Relaxed structures from a DFT study of interstitial Al in Al3Lu (Pm-3m)

They can include metastable forms and reference structures, such as a clean host or a free molecule. Learned potentials proposed many of the starting structures, and made any amorphous part.

A periodic cell (81 Al and 27 Lu atoms), relaxed in r2SCAN:
108
Lattice="12.4798 0 0 0 12.4798 0 0 0 12.4798" pbc="T T T"
Lu 0 0 0
Lu 4.16 0 0
Lu 8.32 0 0
Al 2.08 2.08 0
Al 6.24 2.08 0
Al 10.4 2.08 0
Lu 0 4.16 0
Lu 4.16 4.16 0
Lu 8.32 4.16 0
Al 2.08 6.24 0
Al 6.24 6.24 0
Al 10.4 6.24 0
Lu 0 8.32 0
Lu 4.16 8.32 0
Lu 8.32 8.32 0
Al 2.08 10.4 0
Al 6.24 10.4 0
Al 10.4 10.4 0
Al 2.08 0 2.08
Al 6.24 0 2.08
Al 10.4 0 2.08
Al 0 2.08 2.08
Al 4.16 2.08 2.08
Al 8.32 2.08 2.08
Al 2.08 4.16 2.08
Al 6.24 4.16 2.08
Al 10.4 4.16 2.08
Al 0 6.24 2.08
Al 4.16 6.24 2.08
Al 8.32 6.24 2.08
Al 2.08 8.32 2.08
Al 6.24 8.32 2.08
Al 10.4 8.32 2.08
Al 0 10.4 2.08
Al 4.16 10.4 2.08
Al 8.32 10.4 2.08
Lu 0 0 4.16
Lu 4.16 0 4.16
Lu 8.32 0 4.16
Al 2.08 2.08 4.16
Al 6.24 2.08 4.16
Al 10.4 2.08 4.16
Lu 0 4.16 4.16
Lu 4.16 4.16 4.16
Lu 8.32 4.16 4.16
Al 2.08 6.24 4.16
Al 6.24 6.24 4.16
Al 10.4 6.24 4.16
Lu 0 8.32 4.16
Lu 4.16 8.32 4.16
Lu 8.32 8.32 4.16
Al 2.08 10.4 4.16
Al 6.24 10.4 4.16
Al 10.4 10.4 4.16
Al 2.08 0 6.24
Al 6.24 0 6.24
Al 10.4 0 6.24
Al 0 2.08 6.24
Al 4.16 2.08 6.24
Al 8.32 2.08 6.24
Al 2.08 4.16 6.24
Al 6.24 4.16 6.24
Al 10.4 4.16 6.24
Al 0 6.24 6.24
Al 4.16 6.24 6.24
Al 8.32 6.24 6.24
Al 2.08 8.32 6.24
Al 6.24 8.32 6.24
Al 10.4 8.32 6.24
Al 0 10.4 6.24
Al 4.16 10.4 6.24
Al 8.32 10.4 6.24
Lu 0 0 8.32
Lu 4.16 0 8.32
Lu 8.32 0 8.32
Al 2.08 2.08 8.32
Al 6.24 2.08 8.32
Al 10.4 2.08 8.32
Lu 0 4.16 8.32
Lu 4.16 4.16 8.32
Lu 8.32 4.16 8.32
Al 2.08 6.24 8.32
Al 6.24 6.24 8.32
Al 10.4 6.24 8.32
Lu 0 8.32 8.32
Lu 4.16 8.32 8.32
Lu 8.32 8.32 8.32
Al 2.08 10.4 8.32
Al 6.24 10.4 8.32
Al 10.4 10.4 8.32
Al 2.08 0 10.4
Al 6.24 0 10.4
Al 10.4 0 10.4
Al 0 2.08 10.4
Al 4.16 2.08 10.4
Al 8.32 2.08 10.4
Al 2.08 4.16 10.4
Al 6.24 4.16 10.4
Al 10.4 4.16 10.4
Al 0 6.24 10.4
Al 4.16 6.24 10.4
Al 8.32 6.24 10.4
Al 2.08 8.32 10.4
Al 6.24 8.32 10.4
Al 10.4 8.32 10.4
Al 0 10.4 10.4
Al 4.16 10.4 10.4
Al 8.32 10.4 10.4

A periodic cell (82 Al and 27 Lu atoms), relaxed in r2SCAN:
109
Lattice="12.4798 0 0 0 12.4798 0 0 0 12.4798" pbc="T T T"
Lu 8.319 4.161 0
Lu 0.036 8.358 0.036
Lu 4.122 8.358 0.035
Lu 0.037 12.443 0.036
Lu 4.121 12.443 0.036
Al 6.288 0.072 2.078
Al 10.35 0.072 2.078
Al 2.079 0.517 2.078
Al 4.231 2.13 2.078
Al 8.319 2.093 2.078
Al 12.407 2.13 2.078
Al 2.079 4.161 2.078
Al 6.251 4.161 2.078
Al 10.386 4.161 2.078
Al 4.23 6.192 2.078
Al 8.319 6.228 2.078
Al 12.407 6.192 2.078
Al 2.079 7.806 2.078
Al 6.287 8.249 2.078
Al 10.35 8.249 2.078
Al 2.078 10.402 2.079
Al 4.674 10.4 2.078
Al 8.319 10.4 2.078
Al 11.963 10.4 2.078
Lu 0.037 8.358 4.12
Lu 4.121 8.358 4.12
Lu 0.037 12.442 4.12
Lu 4.121 12.443 4.12
Lu 8.318 0.018 4.176
Al 2.079 2.13 4.23
Al 6.229 2.072 4.168
Al 10.408 2.072 4.167
Lu 4.176 4.161 4.176
Lu 8.319 4.161 4.156
Lu 12.461 4.161 4.176
Al 2.079 6.192 4.229
Al 6.229 6.25 4.168
Al 10.408 6.25 4.167
Lu 8.319 8.303 4.176
Al 6.288 10.4 4.229
Al 10.349 10.4 4.229
Al 2.079 10.401 4.674
Al 6.229 0.01 6.229
Al 10.408 0.01 6.229
Al 4.168 2.071 6.229
Al 8.319 2.089 6.246
Al 12.469 2.072 6.229
Al 6.247 4.161 6.246
Al 10.391 4.161 6.246
Al 4.168 6.25 6.229
Al 8.319 6.233 6.246
Al 12.469 6.25 6.229
Al 6.229 8.311 6.229
Al 10.408 8.311 6.229
Al 2.079 0.072 6.287
Al 2.079 4.161 6.251
Al 2.079 8.249 6.287
Al 4.23 10.4 6.287
Al 8.318 10.4 6.251
Al 12.407 10.4 6.287
Lu 4.176 0.018 8.318
Lu 8.319 -0.001 8.318
Lu 12.461 0.018 8.318
Al 2.079 2.094 8.318
Al 6.247 2.089 8.318
Al 10.391 2.088 8.318
Lu 0.001 4.161 8.318
Lu 4.157 4.161 8.318
Lu 8.319 4.16 8.318
Al 2.079 6.228 8.318
Al 6.247 6.232 8.318
Al 10.391 6.233 8.318
Lu 4.177 8.303 8.318
Lu 8.319 8.323 8.318
Lu 12.461 8.303 8.318
Al 2.079 10.4 8.319
Al 6.251 10.401 8.318
Al 10.386 10.401 8.318
Al 2.079 0.072 10.349
Al 2.079 8.249 10.349
Al 4.23 10.4 10.349
Al 12.407 10.401 10.349
Al 6.229 0.01 10.407
Al 10.408 0.01 10.407
Al 4.168 2.072 10.407
Al 8.319 2.089 10.39
Al 12.469 2.071 10.407
Al 2.079 4.161 10.385
Al 6.247 4.161 10.39
Al 10.39 4.161 10.39
Al 4.168 6.25 10.407
Al 8.319 6.233 10.39
Al 12.469 6.25 10.407
Al 6.23 8.311 10.407
Al 10.408 8.311 10.407
Al 8.319 10.401 10.385
Al 2.079 10.4 11.963
Al 2.079 2.13 12.406
Al 2.079 6.192 12.406
Al 6.287 10.4 12.406
Al 10.35 10.4 12.406
Lu 8.319 0.018 12.46
Al 6.229 2.071 12.469
Al 10.408 2.071 12.469
Lu 4.177 4.161 12.46
Lu 12.461 4.161 12.46
Al 6.23 6.25 12.468
Al 10.408 6.25 12.468
Lu 8.318 8.303 12.46

A periodic cell (82 Al and 27 Lu atoms), relaxed in r2SCAN:
109
Lattice="12.4798 0 0 0 12.4798 0 0 0 12.4798" pbc="T T T"
Lu 8.318 4.177 0.027
Al 6.228 6.23 0.018
Al 10.407 6.23 0.018
Lu 4.175 8.319 0.027
Lu 8.318 8.319 0.007
Lu 12.46 8.319 0.027
Al 6.228 10.408 0.018
Al 10.407 10.409 0.018
Lu 8.318 12.462 0.027
Al 6.287 2.079 0.081
Al 10.349 2.079 0.081
Al 2.078 6.288 0.081
Al 2.078 10.35 0.081
Al 2.078 2.079 0.527
Al 4.23 2.079 2.139
Al 8.318 2.079 2.102
Al 12.405 2.079 2.138
Al 2.078 4.232 2.138
Al 6.228 4.168 2.08
Al 10.407 4.168 2.08
Al 4.167 6.23 2.08
Al 8.318 6.247 2.097
Al 12.468 6.23 2.08
Al 2.078 8.319 2.102
Al 6.246 8.319 2.097
Al 10.39 8.319 2.097
Al 4.167 10.409 2.08
Al 8.318 10.391 2.097
Al 12.468 10.409 2.08
Al 2.078 12.407 2.139
Al 6.228 12.47 2.08
Al 10.407 12.47 2.08
Lu 8.318 0.001 4.169
Al 2.078 2.079 4.169
Al 6.25 2.079 4.169
Al 10.385 2.079 4.169
Lu 4.175 4.177 4.169
Lu 8.318 4.157 4.169
Lu 12.46 4.177 4.169
Al 6.246 6.247 4.169
Al 10.39 6.247 4.169
Al 2.078 6.252 4.169
Lu 0 8.319 4.169
Lu 4.156 8.319 4.169
Lu 8.318 8.319 4.169
Al 2.078 10.386 4.169
Al 6.246 10.391 4.169
Al 10.39 10.391 4.169
Lu 4.175 12.461 4.169
Lu 12.46 12.462 4.169
Al 4.229 2.079 6.2
Al 8.318 2.079 6.236
Al 12.407 2.079 6.2
Al 2.078 4.23 6.2
Al 8.318 6.247 6.241
Al 2.078 8.319 6.236
Al 6.246 8.319 6.241
Al 10.39 8.319 6.241
Al 8.318 10.391 6.241
Al 2.078 12.408 6.2
Al 6.228 4.169 6.258
Al 10.407 4.169 6.258
Al 4.167 6.23 6.258
Al 12.468 6.23 6.258
Al 4.167 10.408 6.258
Al 12.468 10.408 6.258
Al 6.229 12.47 6.258
Al 10.407 12.47 6.258
Al 2.078 2.079 7.815
Al 6.287 2.079 8.258
Al 10.349 2.079 8.257
Lu 8.318 4.177 8.311
Al 6.228 6.23 8.319
Al 10.407 6.23 8.319
Al 2.078 6.288 8.257
Lu 4.175 8.319 8.311
Lu 8.318 8.319 8.331
Lu 12.46 8.319 8.311
Al 2.078 10.35 8.258
Al 6.228 10.408 8.319
Al 10.407 10.409 8.319
Lu 8.318 12.462 8.311
Lu 0.035 0.037 8.367
Lu 4.12 0.037 8.367
Lu 0.035 4.122 8.367
Lu 4.12 4.122 8.367
Al 2.078 2.08 10.411
Al 4.674 2.079 10.409
Al 8.318 2.079 10.409
Al 11.962 2.079 10.409
Al 6.287 4.231 10.409
Al 10.348 4.231 10.409
Al 2.078 4.675 10.409
Al 4.229 6.288 10.409
Al 8.318 6.252 10.409
Al 12.406 6.288 10.409
Al 2.078 8.319 10.409
Al 6.25 8.319 10.409
Al 10.385 8.319 10.409
Al 4.229 10.35 10.409
Al 8.318 10.386 10.409
Al 12.406 10.35 10.409
Al 2.078 11.964 10.409
Al 6.287 12.408 10.409
Al 10.349 12.408 10.409
Lu 0.036 0.038 12.451
Lu 4.12 0.037 12.451
Lu 0.036 4.121 12.451
Lu 4.119 4.121 12.451

A periodic cell (82 Al and 27 Lu atoms), relaxed in r2SCAN:
109
Lattice="12.4798 0 0 0 12.4798 0 0 0 12.4798" pbc="T T T"
Lu 0.02 0.038 0.038
Lu 4.104 0.038 0.038
Lu 0.02 4.122 0.038
Lu 4.104 4.122 0.038
Lu 8.302 8.32 0.002
Al 2.061 2.08 2.08
Al 4.657 2.08 2.08
Al 8.301 2.08 2.08
Al 11.945 2.08 2.08
Al 6.271 4.231 2.08
Al 10.332 4.232 2.08
Al 2.062 4.676 2.08
Al 4.213 6.289 2.08
Al 8.302 6.253 2.08
Al 12.39 6.289 2.08
Al 2.062 8.32 2.08
Al 6.234 8.32 2.08
Al 10.369 8.32 2.08
Al 4.213 10.351 2.08
Al 8.302 10.387 2.08
Al 12.39 10.351 2.08
Al 2.062 11.964 2.08
Al 6.271 12.409 2.08
Al 10.333 12.408 2.08
Lu 0.02 0.038 4.122
Lu 4.104 0.038 4.122
Lu 0.02 4.122 4.122
Lu 4.104 4.122 4.122
Al 6.271 2.08 4.231
Al 10.332 2.08 4.232
Lu 8.302 4.178 4.178
Al 6.213 6.231 4.169
Al 10.391 6.231 4.169
Al 2.062 6.289 4.231
Lu 4.159 8.32 4.178
Lu 8.302 8.32 4.158
Lu 12.444 8.32 4.178
Al 2.062 10.351 4.231
Al 6.213 10.409 4.169
Al 10.391 10.409 4.169
Lu 8.302 12.462 4.178
Al 2.062 2.08 4.676
Al 6.213 4.17 6.231
Al 10.391 4.17 6.231
Al 4.151 6.231 6.231
Al 8.302 6.248 6.248
Al 12.452 6.231 6.231
Al 6.23 8.32 6.248
Al 10.374 8.32 6.248
Al 4.151 10.409 6.231
Al 8.302 10.392 6.248
Al 12.452 10.409 6.231
Al 6.213 12.471 6.231
Al 10.391 12.471 6.231
Al 4.213 2.08 6.289
Al 8.302 2.08 6.253
Al 12.39 2.08 6.289
Al 2.062 4.232 6.289
Al 2.062 8.32 6.253
Al 2.062 12.409 6.289
Lu 8.302 0.002 8.32
Al 2.062 2.08 8.32
Al 6.234 2.08 8.32
Al 10.369 2.08 8.32
Lu 4.159 4.178 8.32
Lu 8.302 4.158 8.32
Lu 12.444 4.178 8.32
Al 6.23 6.248 8.32
Al 10.374 6.248 8.32
Al 2.062 6.253 8.32
Lu 4.14 8.32 8.32
Lu 8.302 8.32 8.32
Lu 12.464 8.32 8.32
Al 2.062 10.387 8.32
Al 6.23 10.392 8.32
Al 10.374 10.392 8.32
Lu 4.159 12.462 8.32
Lu 12.444 12.462 8.32
Al 4.213 2.08 10.351
Al 8.302 2.08 10.387
Al 12.39 2.08 10.351
Al 2.062 4.232 10.351
Al 6.213 4.17 10.409
Al 10.391 4.17 10.409
Al 4.151 6.231 10.409
Al 8.302 6.248 10.392
Al 12.452 6.231 10.409
Al 2.062 8.32 10.387
Al 6.23 8.32 10.392
Al 10.374 8.32 10.392
Al 4.151 10.409 10.409
Al 8.302 10.392 10.392
Al 12.452 10.409 10.409
Al 2.062 12.408 10.351
Al 6.213 12.471 10.409
Al 10.391 12.471 10.409
Al 2.062 2.08 11.964
Al 6.271 2.08 12.408
Al 10.332 2.08 12.408
Al 2.062 6.289 12.408
Al 2.062 10.351 12.408
Lu 8.302 4.178 12.462
Al 6.213 6.231 12.47
Al 10.391 6.231 12.47
Lu 4.159 8.32 12.462
Lu 12.444 8.32 12.462
Al 6.213 10.409 12.47
Al 10.391 10.409 12.47
Lu 8.302 12.462 12.462
